Relaxed structures: β-In0.25Ga1.75O3/β-Ga2O3 on β-Al0.75In0.5Ga0.75O3(010)

Each layer is strained to the substrate's lattice, and an alloy is one ordered cell. In a superlattice, the layers' middles were held while the interfaces relaxed.

A superlattice of the two layers (Ga53In3O84), relaxed in r2SCAN:
140
Lattice="5.843 0 0 -2.7852 12.1345 0 0 0 21.3511" pbc="T T T"
Ga 3.039 4.141 0.027
O 4.327 0.032 1.492
Ga 1.404 1.906 1.487
O 1.625 3.956 1.499
O 4.268 4.112 1.52
Ga 0.049 4.992 1.496
Ga 3.007 7.157 1.486
O -1.213 8.041 1.495
O 1.43 8.185 1.496
Ga 1.653 10.211 1.492
O -1.274 12.08 1.488
Ga 4.401 1.083 3.004
O 0.185 1.959 3.003
O 2.821 2.109 3.004
Ga 3.042 4.145 3.02
O 0.12 6.031 3.013
O 2.937 6.112 3.004
Ga 0.012 7.993 3.008
O 0.236 10.021 3.01
O 2.874 10.169 3.007
Ga -1.343 11.044 3.008
O 4.332 0.039 4.521
Ga 1.407 1.922 4.521
O 1.63 3.956 4.521
O 4.269 4.096 4.521
Ga 0.049 4.976 4.521
Ga 3.009 7.158 4.521
O -1.212 8.038 4.521
O 1.428 8.178 4.521
Ga 1.651 10.212 4.521
O -1.274 12.096 4.521
Ga 4.401 1.091 6.028
O 0.181 1.971 6.028
O 2.821 2.111 6.028
Ga 3.044 4.145 6.028
O 0.118 6.028 6.028
O 2.94 6.106 6.028
Ga 0.014 7.99 6.028
O 0.237 10.023 6.028
O 2.877 10.164 6.028
Ga -1.343 11.043 6.028
O 4.329 0.034 7.535
Ga 1.403 1.906 7.543
O 1.628 3.957 7.531
O 4.274 4.104 7.514
Ga 0.051 4.987 7.539
Ga 3.008 7.158 7.542
O -1.215 8.044 7.535
O 1.431 8.184 7.534
Ga 1.653 10.213 7.538
O -1.276 12.083 7.543
O 0.178 1.921 9.047
O 2.812 2.094 9.046
Ga 3.039 4.14 8.999
O 0.141 6.068 9.028
Ga 0.019 8.016 9.04
O 0.238 10.028 9.043
Ga 4.385 1.073 9.054
O 2.949 6.126 9.072
O 2.872 10.153 9.056
Ga -1.35 11.032 9.054
O 4.347 4.081 10.412
O 1.583 3.925 10.468
Ga 0.069 5.022 10.533
O 4.322 0.017 10.565
Ga 1.366 1.874 10.571
Ga 3.024 7.227 10.559
O -1.184 8.07 10.566
O 1.427 8.204 10.565
Ga 1.651 10.211 10.575
O -1.294 12.057 10.578
Ga 4.368 1.019 12.104
O 0.145 1.905 12.097
O 2.758 1.978 12.1
In 3.052 4.152 12.052
O 0.149 6.047 12.077
O 2.974 6.272 12.124
Ga 0.03 8.021 12.091
O 0.242 10.033 12.092
O 2.868 10.147 12.106
Ga -1.351 11.024 12.104
O 4.316 0 13.636
Ga 1.33 1.846 13.643
O 1.539 3.896 13.624
O 4.422 4.063 13.62
Ga 0.089 5.061 13.639
Ga 3.042 7.299 13.644
O -1.152 8.098 13.636
O 1.426 8.227 13.635
Ga 1.651 10.21 13.638
O -1.311 12.034 13.642
Ga 4.35 1.006 15.179
O 0.14 1.86 15.179
O 2.747 1.966 15.179
In 3.038 4.151 15.179
O 0.179 6.089 15.179
O 2.991 6.292 15.179
Ga 0.039 8.047 15.179
O 0.244 10.041 15.179
O 2.865 10.138 15.179
Ga -1.357 11.016 15.179
Ga 1.323 1.831 16.722
O 1.529 3.895 16.722
O 4.427 4.072 16.722
Ga 0.088 5.073 16.722
Ga 3.044 7.298 16.722
O -1.153 8.104 16.722
O 1.43 8.231 16.722
Ga 1.653 10.213 16.722
O -1.313 12.023 16.722
O 1.527 12.133 16.722
O 2.974 6.271 18.242
Ga 4.365 1.011 18.262
O 0.143 1.897 18.269
O 2.757 1.976 18.261
In 3.052 4.147 18.302
O 0.148 6.049 18.29
Ga 0.029 8.024 18.275
O 0.241 10.031 18.276
O 2.864 10.15 18.262
Ga -1.353 11.021 18.267
O 4.319 0.015 19.807
Ga 1.363 1.874 19.801
Ga 0.068 5.022 19.839
Ga 3.023 7.221 19.812
O -1.185 8.066 19.804
O 1.428 8.204 19.805
Ga 1.651 10.208 19.798
O -1.294 12.056 19.794
O 1.582 3.924 19.897
O 4.34 4.087 19.954
Ga 4.384 1.07 21.321
O 0.179 1.915 21.328
O 2.812 2.095 21.329
O 0.139 6.065 21.349
O 2.946 6.127 21.304
Ga 0.017 8.014 21.335
O 0.237 10.026 21.333
O 2.87 10.155 21.321
Ga -1.35 11.034 21.324
